Relaxed structures from a DFT study of the aqueous oxidation of the Si-H bond of Si(GeH3)2(SiH3)-H (a cluster model of SiGe) by peracetic acid; 3 further explicit waters, one-step oxidation

They can include metastable forms and fragments. Learned potentials proposed many of the starting structures.

The reactants' complex (2 C, 2 Ge, 20 H, 6 O and 2 Si atoms, singlet), relaxed in B3LYP-D4 in a continuum of water:
32
pbc="F F F"
Si -3.04 -0.655 -1.18
Si -1.33 -0.452 0.409
Ge -1.56 1.612 1.594
Ge -1.429 -2.291 1.934
H -0.02 -0.479 -0.289
O 2.879 0.29 -1.7
O 1.68 0.695 -2.367
C 1.059 1.728 -1.76
C -0.133 2.167 -2.553
O 1.443 2.229 -0.722
O 2.295 -2.134 -0.925
O 2.35 1.048 1.668
O 2.458 -1.682 1.729
H -3.046 0.499 -2.118
H -2.88 -1.902 -1.975
H -4.36 -0.706 -0.497
H -2.919 1.643 2.325
H -0.451 1.778 2.655
H -1.501 2.82 0.638
H -0.326 -2.18 3.01
H -2.793 -2.316 2.655
H -1.246 -3.635 1.198
H 2.638 -0.657 -1.418
H 0.104 3.141 -3.011
H -0.394 1.448 -3.339
H -0.977 2.309 -1.864
H 1.376 -2.333 -1.16
H 2.297 -2.044 0.067
H 1.625 1.351 2.238
H 2.113 1.388 0.779
H 2.392 -0.694 1.736
H 1.694 -1.988 2.243

The products' complex (2 C, 2 Ge, 20 H, 6 O and 2 Si atoms, singlet), relaxed in B3LYP-D4 in a continuum of water:
32
pbc="F F F"
Si 1.387 -3.507 2.02
Si 1.123 -1.513 0.803
Ge -0.19 0.018 2.12
Ge 3.259 -0.55 0.319
H -0.649 0.164 -2.748
O 0.39 -1.816 -0.671
O -1.848 2.465 -0.966
C -0.758 2.793 -0.494
C -0.605 3.883 0.526
O 0.377 2.211 -0.821
O 0.298 0.235 -2.502
O -2.474 0.252 -2.425
O -2.261 -1.925 -0.765
H 2.225 -4.495 1.287
H 0.067 -4.136 2.297
H 2.043 -3.211 3.323
H 0.638 1.244 2.56
H -1.407 0.522 1.318
H -0.721 -0.665 3.4
H 4.122 -1.498 -0.542
H 3.114 0.787 -0.437
H 4.014 -0.279 1.637
H -0.603 -1.943 -0.682
H 0.215 4.559 0.242
H -0.332 3.419 1.488
H -1.542 4.44 0.641
H 0.275 1.449 -1.496
H 0.436 -0.538 -1.904
H -2.315 1.087 -1.919
H -3.208 0.434 -3.03
H -2.631 -2.71 -1.196
H -2.442 -1.175 -1.383
